Relaxed structures from a DFT study of an O vacancy holding one H in amorphous In-Ga-Zn oxide (In:Ga:Zn = 1:1:2)

They can include metastable forms and reference structures, such as a clean host or a free molecule. Learned potentials proposed many of the starting structures, and made any amorphous part.

A periodic cell (Ga18HIn18O89Zn36, charge +1), relaxed in r2SCAN:
162
Lattice="12.9094 0 0 0 12.9094 0 0 0 12.9094" pbc="T T T"
O 7.498 8.94 0.051
Ga 9.285 8.437 0.241
Ga 7.563 2.708 0.298
O 4.227 3.608 0.345
O 6.019 6.129 0.267
O 2.807 10.352 0.333
O 2.637 7.154 0.498
Zn 3.914 11.852 0.507
O 0.327 4.783 0.597
Ga 3.599 8.738 0.601
O 0.823 0.198 0.711
In 11.086 5.565 0.653
O 9.285 6.679 0.727
O 5.862 11.65 0.816
Ga 12.102 8.932 0.992
Zn 12.291 11.923 1.111
O 3.634 0.757 1.226
Zn 7.651 5.879 1.192
Zn 6.401 9.835 1.384
O 10.361 9.191 1.535
O 9.093 12.038 1.469
In 0.964 6.66 1.61
O 10.921 3.702 1.684
O 7.683 3.886 1.746
O 4.834 8.817 1.941
Ga 1.944 0.786 1.984
Zn 5.293 1.406 1.954
In 3.241 3.903 2.149
O 0.604 8.672 2.101
Zn 7.289 12.256 2.115
O 1.596 2.548 2.535
O 11.995 6.202 2.546
In 12.855 3.903 2.555
O 7.049 1.15 2.672
Zn 9.438 3.94 2.783
O 11.965 11.127 2.912
O 1.776 5.237 2.962
O 4.537 5.38 3.02
O 7.041 6.377 3.022
O 7.446 10.452 2.953
In 9.609 10.518 2.975
Zn 6.222 4.433 3.061
O 4.573 2.66 3.284
In 5.16 7.35 3.348
O 2.016 12.891 3.611
Zn 0.172 9.605 3.701
Zn 8.531 7.157 3.817
O 12.209 1.246 3.969
O 9.483 5.462 4.191
Ga 7.634 1.757 4.269
O 9.25 2.654 4.349
O 9.5 8.682 4.316
Ga 11.699 12.397 4.27
Zn 2.988 5.532 4.447
O 9.881 12.069 4.362
Zn 1.24 1.462 4.545
O 12.303 4.229 4.572
In 11.58 6.245 4.561
Zn 6.438 10.231 4.583
Zn 3.013 11.583 4.58
O 1.669 10.174 4.745
O 4.97 11.578 4.653
O 6.678 3.4 4.762
O 3.514 7.288 4.948
O 6.036 8.392 4.93
In 11.223 2.62 5.14
Ga 4.789 2.946 5.122
O 12.88 8.019 5.095
Zn 8.356 4.3 5.308
Zn 1.972 8.357 5.415
O 7.342 0.46 5.518
O 3.574 4.184 5.61
Ga 5.578 12.871 5.779
O 12.354 12.089 5.948
Zn 8.839 12.163 5.937
Ga 8.995 8.937 6.076
O 7.847 10.419 6.089
O 1.537 2.077 6.247
O 4.837 1.557 6.328
Zn 0.93 10.971 6.403
O 11.114 6.402 6.609
In 4.874 7.903 6.573
O 2.679 11.932 6.676
O 8.262 7.394 6.821
Zn 2.373 3.624 7.002
O 3.095 9.128 6.962
O 11.054 2.168 7.109
O 8.958 4.301 7.107
O 10.476 9.304 7.118
In 12.209 8.149 7.166
Zn 11.534 0.248 7.347
Ga 9.49 6.094 7.34
Zn 1.919 0.685 7.474
Ga 3.925 10.798 7.516
O 5.442 12.045 7.467
O 9.678 12.597 7.613
O 5.752 6.454 7.834
O 1.007 7.13 7.82
Zn 6.908 10.685 7.805
O 5.43 9.478 7.927
O 0.395 10.02 8.06
Ga 9.863 3.088 8.164
Zn 10.199 10.692 8.337
Zn 5.038 0.9 8.364
O 3.778 4.239 8.393
O 0.174 0.57 8.504
O 1.111 3.739 8.561
Zn 7.386 7.187 8.68
In 1.96 8.749 8.763
O 3.203 0.901 8.999
Zn 12.674 2.446 9.02
Zn 0.604 5.604 8.984
Ga 4.497 5.804 8.971
O 9.11 6.243 9.144
O 8.329 10.822 9.054
O 11.07 3.978 9.236
Zn 0.069 11.65 9.292
In 8.591 0.056 9.423
O 3.61 7.467 9.368
O 3.348 10.691 9.351
O 9.254 2.045 9.587
O 6.539 0.841 9.669
O 11.96 6.7 9.7
O 11.15 11.442 9.769
In 2.768 3.433 9.982
In 4.931 9.223 10.001
Ga 10.553 5.601 10.065
O 6.858 8.148 10.249
Ga 3.006 12.387 10.187
H 4.585 2.65 10.646
Zn 6.239 2.423 10.662
O 1.605 5.237 10.765
O 4.489 5.39 10.823
O 6.065 10.759 10.789
O 1.289 12.038 10.832
O 1.446 8.595 10.856
In 7.97 9.944 10.936
O 12.407 2.349 11.089
Zn 12.696 7.666 11.118
In 10.397 2.784 11.259
In 2.879 6.829 11.342
O 8.387 12.286 11.479
O 2.058 2.337 11.603
O 9.843 9.286 11.591
Zn 11.062 10.854 11.558
O 4.092 12.844 11.597
O 10.391 4.817 11.716
Zn 0.505 0.808 11.813
O 6.954 3.797 11.767
In 6.228 12.547 11.773
O 4.444 8.344 11.871
Zn 1.403 10.342 11.937
Zn 0.713 3.797 11.953
Zn 6.301 7.596 12.051
Ga 5.376 4.691 12.286
Zn 3.79 1.813 12.396
O 11.223 12.641 12.492
O 9.153 1.901 12.71
O 12.543 10.291 12.752
Ga 9.482 0.049 12.888
O 6.202 1.474 12.901
O 12.151 7.361 12.895

A periodic cell (Ga18HIn18O89Zn36, charge +1), relaxed in HSE06:
162
Lattice="12.9094 0 0 0 12.9094 0 0 0 12.9094" pbc="T T T"
O 7.494 8.933 0.056
O 6.032 6.117 0.232
Ga 9.278 8.435 0.244
Ga 7.567 2.719 0.272
O 4.226 3.614 0.347
O 2.814 10.35 0.335
O 2.613 7.172 0.483
Zn 3.914 11.861 0.508
O 0.314 4.802 0.6
Ga 3.597 8.736 0.601
O 0.816 0.221 0.723
In 11.083 5.566 0.655
O 9.287 6.676 0.72
O 5.859 11.65 0.816
Ga 12.087 8.933 0.995
Zn 12.29 11.931 1.106
O 3.622 0.768 1.218
Zn 7.645 5.88 1.188
Zn 6.396 9.835 1.387
O 10.347 9.201 1.534
O 9.082 12.06 1.484
In 0.957 6.664 1.607
O 10.93 3.723 1.701
O 7.676 3.881 1.73
Zn 5.282 1.43 1.941
O 4.836 8.792 1.933
Ga 1.941 0.813 1.988
In 3.241 3.921 2.142
O 0.587 8.66 2.096
Zn 7.277 12.258 2.121
O 1.593 2.578 2.509
In 12.862 3.927 2.552
O 12 6.2 2.556
O 7.003 1.13 2.715
Zn 9.426 3.935 2.775
O 1.784 5.251 2.949
O 7.446 10.449 2.95
O 11.968 11.129 2.913
O 4.534 5.399 3.009
O 7.039 6.377 3.017
In 9.595 10.521 2.971
Zn 6.214 4.433 3.06
O 4.576 2.697 3.271
In 5.167 7.351 3.353
O 2.039 0.011 3.611
Zn 0.185 9.608 3.69
Zn 8.539 7.141 3.825
O 12.199 1.233 3.981
O 9.487 5.455 4.2
Ga 7.617 1.76 4.282
O 9.233 2.654 4.337
O 9.482 8.69 4.312
Ga 11.693 12.383 4.274
Zn 3.003 5.535 4.443
O 9.884 12.042 4.37
Zn 1.217 1.445 4.572
O 12.297 4.216 4.563
In 11.591 6.227 4.563
Zn 6.451 10.223 4.587
Zn 3.021 11.593 4.575
O 4.983 11.577 4.65
O 1.68 10.176 4.732
O 6.672 3.405 4.765
O 6.028 8.388 4.932
O 3.527 7.287 4.954
In 11.2 2.618 5.105
Ga 4.783 2.947 5.114
O 12.891 8.011 5.09
Zn 8.355 4.292 5.32
Zn 1.989 8.367 5.406
O 7.353 0.466 5.535
O 3.569 4.179 5.605
Ga 5.591 12.863 5.774
O 12.36 12.093 5.946
Zn 8.845 12.163 5.948
Ga 9.011 8.935 6.077
O 7.858 10.411 6.098
O 4.853 1.551 6.302
O 1.565 2.064 6.261
Zn 0.939 10.973 6.391
O 11.119 6.414 6.596
In 4.878 7.912 6.572
O 2.688 11.918 6.67
O 8.285 7.394 6.829
Zn 2.381 3.619 7.014
O 3.104 9.119 6.968
O 11.008 2.154 7.055
O 8.973 4.303 7.112
In 12.218 8.162 7.135
O 10.485 9.299 7.122
Zn 11.535 0.26 7.341
Ga 9.507 6.093 7.342
Zn 1.931 0.673 7.488
Ga 3.926 10.792 7.522
O 5.445 12.031 7.453
O 9.681 12.582 7.636
O 5.745 6.471 7.835
O 0.982 7.142 7.835
Zn 6.91 10.675 7.803
O 5.427 9.475 7.933
O 0.418 10.014 8.042
Ga 9.875 3.076 8.156
Zn 5.048 0.885 8.348
O 3.778 4.26 8.4
Zn 10.188 10.682 8.352
O 0.169 0.572 8.509
O 1.122 3.752 8.586
Zn 7.396 7.173 8.683
In 1.958 8.743 8.756
O 3.228 0.843 8.988
Zn 0.576 5.61 8.985
Ga 4.495 5.824 8.967
Zn 12.715 2.438 9.066
O 9.115 6.221 9.143
O 8.318 10.828 9.071
O 11.072 3.957 9.238
Zn 0.087 11.645 9.292
In 8.579 0.057 9.424
O 3.607 7.473 9.375
O 3.36 10.674 9.356
O 9.273 2.03 9.58
O 6.551 0.84 9.653
O 11.945 6.673 9.732
O 11.189 11.381 9.771
In 2.773 3.536 10.017
In 4.936 9.226 10.001
Ga 10.543 5.575 10.075
O 6.856 8.153 10.242
Ga 3.028 12.367 10.191
Zn 6.238 2.42 10.639
H 4.576 2.653 10.626
O 1.595 5.269 10.781
O 4.453 5.377 10.82
O 1.437 8.593 10.843
O 6.065 10.75 10.813
O 1.312 12.037 10.835
In 7.961 9.937 10.936
O 12.404 2.345 11.113
Zn 12.688 7.665 11.125
In 10.399 2.77 11.25
In 2.87 6.853 11.338
O 8.377 12.302 11.479
O 2.066 2.374 11.581
O 9.818 9.291 11.6
Zn 11.054 10.851 11.568
O 4.106 12.841 11.598
O 6.941 3.792 11.748
O 10.393 4.791 11.722
Zn 0.541 0.815 11.816
In 6.231 12.541 11.784
O 4.436 8.347 11.864
Zn 1.401 10.335 11.945
Zn 0.7 3.809 11.961
Zn 6.293 7.611 12.052
Ga 5.368 4.685 12.273
Zn 3.779 1.816 12.383
O 11.196 12.626 12.503
O 9.157 1.907 12.702
O 12.542 10.287 12.762
Ga 9.467 0.053 12.894
O 6.22 1.471 12.9
O 12.128 7.366 12.901

A periodic cell (Ga18HIn18O89Zn36, charge +1), relaxed in r2SCAN:
162
Lattice="12.9094 0 0 0 12.9094 0 0 0 12.9094" pbc="T T T"
Ga 9.488 0.162 0.026
O 6.034 6.044 0.131
O 7.452 8.941 0.079
Ga 7.583 2.774 0.206
Ga 9.233 8.409 0.22
O 6.398 1.404 0.28
O 4.28 3.585 0.283
O 2.774 10.418 0.369
O 0.392 4.828 0.514
Zn 3.91 11.912 0.495
In 11.104 5.604 0.587
O 2.657 7.2 0.558
O 9.252 6.645 0.675
Ga 3.575 8.816 0.679
O 0.789 0.159 0.804
O 5.839 11.661 0.756
Ga 12.041 8.905 0.964
O 3.588 0.81 1.206
Zn 7.601 5.893 1.181
Zn 12.303 11.86 1.26
Zn 6.346 9.868 1.382
O 10.296 9.166 1.518
O 10.906 3.73 1.599
In 0.935 6.689 1.595
O 9.076 12.213 1.555
O 7.644 3.886 1.702
Zn 5.255 1.489 1.944
Ga 1.925 0.842 2.033
In 3.204 4.032 2.02
O 4.793 8.878 2.027
O 0.525 8.677 2.111
Zn 7.221 12.318 2.07
O 1.605 2.642 2.243
In 12.86 3.911 2.464
O 11.969 6.181 2.519
Zn 9.409 3.953 2.7
O 7.393 10.475 2.934
Zn 6.151 4.44 3.032
O 1.745 5.276 2.968
O 4.474 5.458 3.046
O 6.994 6.39 2.996
In 9.517 10.492 2.953
O 11.843 11.008 2.979
O 6.645 0.879 3.116
O 4.532 2.836 3.185
In 5.125 7.395 3.412
O 2.077 12.805 3.584
O 12.045 1.115 3.798
Zn 8.486 7.159 3.82
Zn 0.082 9.445 3.794
O 9.45 5.452 4.143
O 9.148 2.641 4.244
O 9.43 8.698 4.315
Ga 11.505 12.307 4.265
Ga 7.53 1.747 4.406
O 9.738 11.973 4.446
O 12.297 4.174 4.506
Zn 2.952 5.566 4.452
In 11.557 6.2 4.554
Zn 6.45 10.259 4.605
Zn 2.977 11.432 4.623
Zn 0.903 0.77 4.733
O 6.584 3.437 4.776
O 1.578 10.065 4.823
O 4.921 11.476 4.86
In 11.162 2.565 4.966
Ga 4.682 2.948 5.03
O 6.039 8.412 4.96
O 3.48 7.282 5.074
Zn 8.32 4.285 5.241
O 12.778 7.921 5.183
O 3.402 4.138 5.682
Zn 1.853 8.239 5.65
Ga 5.517 0.003 5.824
O 7.301 0.585 5.811
O 12.472 12.234 5.843
Zn 8.757 12.217 6.049
Ga 8.989 8.999 6.083
O 7.808 10.453 6.145
O 4.601 1.546 6.161
O 1.044 1.826 6.227
Zn 0.842 10.875 6.454
Zn 1.921 3.383 6.609
O 11.023 6.269 6.605
In 4.86 8.034 6.614
O 2.582 11.912 6.671
O 8.247 7.467 6.829
O 10.846 2.132 6.913
O 3.067 9.207 7.031
O 8.832 4.275 7.071
O 10.501 9.307 7.109
H 3.588 4.996 7.188
Zn 11.586 0.358 7.292
Ga 9.355 6.061 7.279
In 12.071 7.945 7.395
Zn 1.835 0.608 7.501
Ga 3.898 10.893 7.555
O 5.386 12.177 7.57
O 9.792 12.55 7.637
O 1.111 7.244 7.735
O 5.827 6.599 7.867
Zn 6.877 10.811 7.867
O 5.399 9.605 7.971
Ga 9.904 3.15 8.073
O 3.33 5.235 8.109
O 0.286 10.108 8.169
Zn 10.245 10.644 8.375
O 1.384 3.607 8.489
O 0.108 0.583 8.583
Zn 5.082 0.971 8.553
Zn 1.315 5.587 8.727
Zn 7.458 7.339 8.721
In 1.914 8.907 8.832
O 3.123 0.78 8.969
O 9.027 6.147 9.103
Ga 4.583 6.162 9.074
O 8.348 10.802 9.073
O 11.123 3.986 9.181
Zn 0.072 2.431 9.26
O 3.282 10.754 9.406
Zn 12.854 11.694 9.382
In 3.393 3.055 9.482
O 11.749 7.098 9.464
O 3.639 7.724 9.486
In 8.835 12.88 9.505
O 9.128 2.195 9.55
O 6.689 0.815 9.747
Ga 10.636 5.721 9.883
O 10.975 11.588 9.874
Zn 7.211 2.585 10.141
In 4.913 9.391 10.079
O 6.817 8.24 10.277
Ga 2.887 12.4 10.276
O 1.27 5.762 10.71
O 4.385 5.423 10.756
O 6.064 10.92 10.794
O 1.418 8.679 10.899
O 1.172 12.062 10.925
Zn 12.835 7.374 11.012
In 7.924 10.028 10.995
O 12.468 2.339 11.165
O 2.284 2.724 11.245
In 10.499 2.948 11.189
In 2.867 6.99 11.391
O 8.435 12.321 11.547
O 4.051 0.072 11.587
O 6.926 3.726 11.606
O 10.531 4.979 11.572
O 9.779 9.321 11.611
Zn 11.002 10.853 11.634
Zn 1.006 4.035 11.796
In 6.23 12.734 11.76
Zn 0.091 0.65 11.983
O 4.462 8.45 11.964
Zn 1.334 10.343 12.004
Ga 5.355 4.635 12.128
Zn 6.271 7.621 12.066
Zn 3.513 1.863 12.421
O 9.196 2.011 12.571
O 11.234 12.677 12.584
O 12.171 7.371 12.831
O 12.477 10.335 12.82

A periodic cell (Ga18HIn18O89Zn36, charge +1), relaxed in HSE06:
162
Lattice="12.9094 0 0 0 12.9094 0 0 0 12.9094" pbc="T T T"
Ga 9.486 0.177 0.026
O 6.057 6.036 0.098
O 7.445 8.938 0.08
Ga 7.593 2.778 0.186
Ga 9.222 8.417 0.229
O 6.411 1.409 0.27
O 4.24 3.611 0.251
O 2.779 10.418 0.376
O 0.395 4.837 0.517
O 2.636 7.22 0.541
Zn 3.91 11.921 0.493
In 11.103 5.607 0.598
O 9.262 6.66 0.7
Ga 3.574 8.817 0.677
O 0.769 0.169 0.836
O 5.838 11.673 0.761
Ga 12.029 8.896 0.968
O 3.575 0.822 1.198
Zn 7.604 5.895 1.17
Zn 12.298 11.845 1.274
Zn 6.343 9.878 1.381
O 10.287 9.189 1.513
O 10.921 3.747 1.616
In 0.933 6.69 1.591
O 9.075 12.237 1.559
O 7.653 3.889 1.681
Zn 5.254 1.491 1.929
Ga 1.922 0.858 2.039
In 3.207 4.04 2.01
O 4.799 8.859 2.014
O 0.505 8.66 2.115
Zn 7.224 12.327 2.078
O 1.606 2.659 2.235
In 12.869 3.929 2.464
O 11.983 6.173 2.531
Zn 9.408 3.947 2.698
O 1.758 5.282 2.95
O 7.397 10.482 2.929
Zn 6.154 4.45 3.022
O 4.477 5.476 3.025
O 6.997 6.395 2.991
In 9.51 10.502 2.954
O 11.835 11.003 2.997
O 6.638 0.891 3.113
O 4.547 2.864 3.156
In 5.136 7.396 3.407
O 2.081 12.831 3.59
O 12.024 1.107 3.824
Zn 8.504 7.146 3.818
Zn 0.076 9.431 3.799
O 9.459 5.447 4.149
O 9.139 2.641 4.246
O 9.415 8.712 4.308
Ga 11.498 12.297 4.281
Ga 7.519 1.752 4.404
Zn 2.97 5.568 4.437
O 12.287 4.161 4.498
O 9.736 11.962 4.453
In 11.571 6.182 4.564
Zn 6.458 10.257 4.605
Zn 2.977 11.441 4.613
Zn 0.882 0.773 4.74
O 6.583 3.442 4.766
O 1.574 10.066 4.817
O 4.928 11.477 4.852
In 11.144 2.568 4.957
Ga 4.684 2.952 5.004
O 6.017 8.416 4.956
O 3.482 7.285 5.065
Zn 8.319 4.283 5.247
O 12.781 7.9 5.195
Zn 1.858 8.246 5.632
O 3.417 4.141 5.669
Ga 5.513 0.001 5.817
O 7.297 0.583 5.799
O 12.468 12.236 5.85
O 4.595 1.54 6.104
Ga 9.002 8.996 6.08
Zn 8.76 12.225 6.058
O 1.1 1.815 6.233
O 7.821 10.45 6.151
Zn 0.844 10.875 6.453
Zn 1.957 3.374 6.628
O 11.012 6.272 6.602
In 4.849 8.036 6.601
O 2.599 11.885 6.664
O 8.251 7.466 6.814
O 10.847 2.147 6.902
O 3.065 9.188 7.037
O 8.829 4.283 7.074
O 10.502 9.292 7.123
H 3.592 5.011 7.168
Zn 11.598 0.381 7.306
Ga 9.35 6.066 7.287
In 12.06 7.925 7.41
Zn 1.879 0.584 7.487
Ga 3.899 10.876 7.56
O 5.385 12.17 7.558
O 9.795 12.559 7.654
O 1.079 7.229 7.775
O 5.801 6.617 7.858
Zn 6.876 10.798 7.857
O 5.39 9.602 7.968
Ga 9.909 3.159 8.069
O 3.322 5.26 8.078
O 0.304 10.091 8.163
Zn 10.232 10.643 8.381
O 1.431 3.58 8.514
O 0.15 0.534 8.573
Zn 5.098 0.917 8.598
Zn 1.321 5.563 8.743
Zn 7.434 7.342 8.707
In 1.91 8.889 8.826
O 3.138 0.763 8.982
Ga 4.561 6.173 9.063
O 8.995 6.172 9.101
O 8.336 10.816 9.082
O 11.047 4.038 9.204
Zn 0.251 2.317 9.353
O 3.292 10.75 9.408
Zn 12.87 11.66 9.391
O 9.124 2.184 9.531
In 3.443 3.048 9.492
O 11.703 7.117 9.489
O 3.637 7.736 9.49
In 8.831 12.88 9.511
O 6.701 0.803 9.769
Ga 10.584 5.751 9.912
O 10.994 11.563 9.878
Zn 7.215 2.59 10.116
In 4.913 9.398 10.078
O 6.806 8.256 10.267
Ga 2.89 12.387 10.285
O 4.385 5.452 10.75
O 1.282 5.776 10.719
O 6.064 10.913 10.818
O 1.415 8.679 10.889
O 1.183 12.052 10.937
Zn 12.829 7.378 11.012
In 7.915 10.022 10.989
In 10.5 2.972 11.148
O 12.434 2.298 11.159
O 2.258 2.71 11.213
In 2.865 7.013 11.385
O 8.441 12.331 11.546
O 4.06 0.07 11.584
O 6.909 3.713 11.593
O 10.506 4.987 11.595
O 9.754 9.324 11.617
Zn 10.991 10.844 11.642
Zn 1.045 4.067 11.807
In 6.24 12.728 11.771
Zn 0.056 0.629 12.016
O 4.452 8.46 11.958
Zn 1.333 10.333 12.016
Ga 5.351 4.638 12.108
Zn 6.258 7.633 12.06
Zn 3.501 1.866 12.407
O 9.21 2.024 12.547
O 11.22 12.653 12.603
O 12.161 7.367 12.838
O 12.474 10.323 12.83

A periodic cell (Ga18HIn18O89Zn36, charge +1), relaxed in r2SCAN:
162
Lattice="12.9094 0 0 0 12.9094 0 0 0 12.9094" pbc="T T T"
O 7.428 8.977 0.025
O 6.005 6.062 0.107
O 4.318 3.532 0.235
Ga 9.21 8.467 0.239
Ga 7.586 2.75 0.304
O 6.48 1.316 0.433
O 2.735 10.351 0.374
O 2.601 7.166 0.478
O 0.229 4.873 0.561
Ga 3.557 8.754 0.611
Zn 3.864 11.843 0.563
In 11.017 5.635 0.671
O 5.813 11.63 0.72
O 0.807 0.176 0.769
O 9.201 6.72 0.753
Ga 12.008 8.961 1.019
Zn 7.557 5.895 1.179
Zn 12.294 11.9 1.184
O 3.609 0.749 1.286
Zn 6.356 9.876 1.381
O 10.266 9.265 1.527
O 9.044 12.208 1.518
In 0.897 6.721 1.587
O 10.864 3.767 1.693
O 7.636 3.909 1.762
O 4.798 8.85 1.934
Ga 1.91 0.882 2.026
Zn 5.251 1.464 2.025
In 3.219 4.055 1.96
Zn 7.184 12.381 2.012
O 1.593 2.694 2.092
O 0.55 8.733 2.085
In 12.842 3.906 2.509
O 11.911 6.327 2.523
Zn 9.366 3.997 2.787
O 1.712 5.29 2.904
O 4.453 5.52 2.916
O 7.369 10.524 2.932
O 11.894 11.124 2.936
Zn 6.106 4.456 3.039
O 6.984 6.405 3.002
In 9.496 10.583 2.973
O 4.568 2.896 3.142
O 6.615 0.831 3.226
In 5.137 7.427 3.374
O 2.024 0.086 3.657
Zn 0.142 9.619 3.718
Zn 8.468 7.207 3.8
O 12.105 1.31 3.86
O 9.42 5.51 4.206
Ga 11.597 12.455 4.208
O 9.127 2.692 4.326
O 9.406 8.749 4.3
Zn 2.94 5.613 4.369
O 9.826 12.079 4.413
Ga 7.515 1.782 4.452
O 12.253 4.259 4.507
In 11.53 6.266 4.532
Zn 6.433 10.313 4.607
Zn 2.996 11.655 4.639
O 6.576 3.471 4.791
O 1.628 10.23 4.76
Zn 0.974 1.08 4.867
O 6.052 8.448 4.934
Ga 4.652 2.982 5.013
O 3.503 7.344 4.963
O 4.916 11.514 4.956
In 11.116 2.682 5.051
O 12.874 8.021 5.078
Zn 8.25 4.363 5.301
Zn 1.962 8.411 5.426
O 3.409 4.2 5.501
O 12.598 12.382 5.769
Ga 5.565 0.059 5.881
O 7.351 0.616 5.863
Zn 8.805 12.242 6.017
O 4.6 1.568 6.119
Ga 8.939 9.027 6.067
O 7.802 10.506 6.136
O 1.333 2.092 6.358
Zn 0.893 10.995 6.431
O 11.094 6.367 6.598
In 4.863 8.029 6.572
O 2.603 11.989 6.725
O 8.234 7.48 6.825
Zn 2.272 3.659 6.93
O 10.888 2.19 7.012
O 3.055 9.209 6.98
O 10.518 9.283 7.011
O 8.889 4.372 7.101
In 12.199 8.105 7.137
Zn 11.655 0.375 7.233
Ga 9.438 6.162 7.306
Ga 3.905 10.895 7.521
O 9.978 12.411 7.523
Zn 1.965 0.764 7.552
O 5.376 12.195 7.618
O 5.747 6.557 7.807
O 1.028 7.216 7.815
O 5.401 9.611 7.927
Zn 6.9 10.856 7.913
Ga 9.856 3.19 8.128
O 0.29 10.118 8.094
O 3.734 4.321 8.285
Zn 10.331 10.56 8.333
O 1.067 3.848 8.547
O 0.128 0.633 8.565
H 7.431 0.384 8.695
Zn 7.371 7.33 8.67
Zn 5.043 0.809 8.751
In 1.927 8.86 8.781
Ga 4.472 5.878 8.888
Zn 0.57 5.697 8.962
O 8.447 10.606 9.015
O 3.123 0.914 9.099
Zn 12.758 2.488 9.113
O 9.07 6.291 9.121
O 11.072 4.012 9.25
Zn 12.851 11.731 9.319
O 3.6 7.521 9.372
O 3.259 10.734 9.376
In 8.981 12.751 9.387
O 9.139 2.227 9.621
O 11.919 6.805 9.632
O 10.975 11.578 9.849
In 2.753 3.668 9.94
Ga 10.532 5.689 10.022
In 4.902 9.349 10.012
O 6.787 8.236 10.246
O 5.813 1.466 10.33
Zn 7.345 2.485 10.26
Ga 2.857 12.41 10.265
O 6.062 10.974 10.632
O 4.412 5.261 10.716
O 1.526 5.377 10.762
O 1.404 8.639 10.856
O 1.134 12.036 10.881
In 7.905 10.032 10.953
Zn 12.676 7.669 11.119
O 12.421 2.358 11.153
In 10.448 2.928 11.275
In 2.872 6.894 11.318
O 2.149 2.545 11.508
O 8.385 12.352 11.47
O 9.779 9.322 11.604
Zn 10.985 10.863 11.623
O 7.05 3.743 11.713
O 10.371 4.948 11.689
O 3.937 12.826 11.688
In 6.15 12.743 11.765
Zn 0.143 0.665 11.927
O 4.415 8.405 11.865
Zn 0.768 3.829 12.019
Zn 6.261 7.619 12.027
Zn 1.34 10.344 11.982
Ga 5.434 4.589 12.121
Zn 3.63 1.762 12.446
O 11.216 12.686 12.535
O 9.193 1.984 12.647
O 12.472 10.321 12.78
Ga 9.448 0.13 12.887
O 12.072 7.425 12.879

A periodic cell (Ga18HIn18O89Zn36, charge +1), relaxed in HSE06:
162
Lattice="12.9094 0 0 0 12.9094 0 0 0 12.9094" pbc="T T T"
O 7.431 8.962 0.036
O 6.019 6.063 0.109
O 6.393 1.354 0.326
Ga 7.553 2.742 0.279
O 4.309 3.557 0.284
Ga 9.21 8.461 0.253
O 2.753 10.368 0.368
O 2.581 7.195 0.47
Zn 3.893 11.864 0.54
O 0.238 4.888 0.574
Ga 3.553 8.765 0.613
In 11.027 5.635 0.676
O 5.834 11.639 0.683
O 0.781 0.203 0.787
O 9.213 6.713 0.764
Ga 12.008 8.957 1.019
Zn 7.561 5.893 1.186
Zn 12.283 11.903 1.183
O 3.594 0.759 1.289
Zn 6.34 9.882 1.369
O 10.268 9.256 1.539
O 9.056 12.181 1.491
In 0.911 6.714 1.601
O 10.887 3.778 1.698
O 7.628 3.898 1.743
O 4.798 8.822 1.932
Ga 1.902 0.886 2.034
Zn 5.247 1.478 2.007
In 3.233 4.022 2.028
Zn 7.194 12.358 1.981
O 1.589 2.699 2.13
O 0.545 8.713 2.083
In 12.852 3.931 2.512
O 11.937 6.3 2.538
Zn 9.367 3.971 2.764
O 1.737 5.293 2.916
O 7.366 10.527 2.92
O 11.91 11.12 2.938
O 4.472 5.497 2.954
O 6.985 6.403 3.013
In 9.484 10.573 2.967
O 6.731 0.927 3.081
Zn 6.125 4.445 3.062
O 4.557 2.85 3.224
In 5.141 7.416 3.382
O 2.024 0.092 3.659
Zn 0.163 9.618 3.707
Zn 8.492 7.184 3.799
O 12.084 1.289 3.879
O 9.439 5.498 4.198
Ga 11.597 12.433 4.215
O 9.146 2.699 4.322
O 9.377 8.759 4.302
Ga 7.542 1.78 4.415
Zn 2.964 5.595 4.4
O 9.833 12.043 4.407
O 12.26 4.242 4.511
In 11.545 6.239 4.537
Zn 6.432 10.322 4.602
Zn 3.002 11.655 4.629
O 6.6 3.46 4.803
O 1.644 10.219 4.758
Zn 0.955 1.079 4.861
O 6.009 8.469 4.935
O 4.941 11.599 4.851
In 11.12 2.676 5.046
O 3.51 7.333 4.983
Ga 4.697 2.987 5.093
O 12.882 8.008 5.074
Zn 8.282 4.351 5.311
Zn 1.976 8.409 5.432
O 3.44 4.193 5.548
O 7.361 0.58 5.78
O 12.598 12.373 5.771
Ga 5.586 0.041 5.895
Zn 8.815 12.214 6.016
Ga 8.93 9.019 6.072
O 7.791 10.492 6.15
O 4.743 1.617 6.293
O 1.369 2.082 6.346
Zn 0.911 10.995 6.426
O 11.095 6.371 6.587
In 4.857 8.04 6.584
O 2.62 11.986 6.719
O 8.241 7.468 6.831
O 10.859 2.184 6.992
Zn 2.269 3.651 6.953
O 3.055 9.211 6.999
O 10.51 9.256 7.02
O 8.9 4.375 7.113
In 12.199 8.111 7.102
Zn 11.639 0.374 7.226
Ga 9.451 6.162 7.317
O 9.989 12.376 7.521
Zn 1.904 0.737 7.563
Ga 3.897 10.899 7.562
O 5.366 12.178 7.603
O 5.724 6.569 7.819
O 0.998 7.235 7.828
O 5.39 9.606 7.945
Zn 6.891 10.861 7.935
Ga 9.852 3.178 8.134
O 0.302 10.126 8.089
O 3.739 4.325 8.323
Zn 10.321 10.535 8.345
Zn 4.957 0.997 8.52
H 7.494 0.34 8.581
O 0.093 0.642 8.571
O 1.063 3.857 8.562
Zn 7.369 7.309 8.678
In 1.914 8.862 8.783
Ga 4.463 5.891 8.909
Zn 0.545 5.707 8.967
O 8.443 10.579 9.034
O 3.089 0.918 9.077
Zn 12.753 2.498 9.143
O 9.073 6.276 9.126
O 11.066 3.997 9.255
Zn 12.853 11.733 9.33
O 3.583 7.526 9.382
O 3.263 10.739 9.395
In 8.978 12.724 9.377
O 9.13 2.233 9.625
O 11.903 6.781 9.666
O 10.981 11.557 9.851
In 2.73 3.725 9.964
Ga 10.522 5.667 10.04
In 4.901 9.344 10.018
O 5.843 1.409 10.156
Zn 7.308 2.513 10.22
O 6.779 8.228 10.25
Ga 2.876 12.433 10.256
O 6.067 10.947 10.65
O 4.395 5.284 10.742
O 1.517 5.406 10.771
O 1.393 8.648 10.851
O 1.151 12.051 10.879
In 7.897 10.013 10.961
Zn 12.675 7.663 11.13
O 12.402 2.366 11.175
In 10.426 2.915 11.28
In 2.858 6.918 11.323
O 8.381 12.369 11.447
O 2.162 2.585 11.513
O 9.762 9.326 11.624
Zn 10.977 10.858 11.629
O 7.01 3.741 11.693
O 10.371 4.924 11.703
In 6.136 12.765 11.679
O 3.948 12.862 11.674
Zn 0.124 0.659 11.935
O 4.404 8.411 11.865
Zn 0.755 3.837 12.029
Zn 6.248 7.626 12.035
Zn 1.344 10.358 11.986
Ga 5.413 4.601 12.144
Zn 3.627 1.785 12.465
O 11.203 12.685 12.528
O 9.177 1.984 12.658
O 12.472 10.319 12.787
Ga 9.437 0.128 12.871
O 12.056 7.424 12.887
